Relaxed structures from a DFT study of the gas-phase insertion MoCl5 + SiH2 → Mo(SiH2Cl)Cl4

They can include metastable forms and fragments. Learned potentials proposed many of the starting structures.

A free molecule (5 Cl, 2 H, 1 Mo and 1 Si atoms, doublet), relaxed in ωB97X-D3(BJ):
9
pbc="F F F"
Mo 0.209 0.772 0.678
Cl -0.405 1.011 2.812
Cl 1.709 -0.854 1.242
Cl -1.905 1.249 -0.034
Cl 1.44 2.543 0.112
Si -0.376 -1.134 -0.804
H 0.28 -2.446 -0.664
H -1.727 -1.278 -1.374
Cl 0.775 0.137 -1.968

The reactants' complex (5 Cl, 2 H, 1 Mo and 1 Si atoms, doublet), relaxed in ωB97X-D3(BJ):
9
pbc="F F F"
Mo 0.431 -0.579 0.484
Cl 1.896 0.453 -0.895
Cl 1.145 -0.091 2.525
Cl -1.503 -1.719 0.814
Cl -0.855 1.592 0.864
Cl 1.487 -2.51 0.118
Si -1.547 1.148 -1.165
H -0.431 1.943 -1.801
H -0.623 -0.237 -0.944
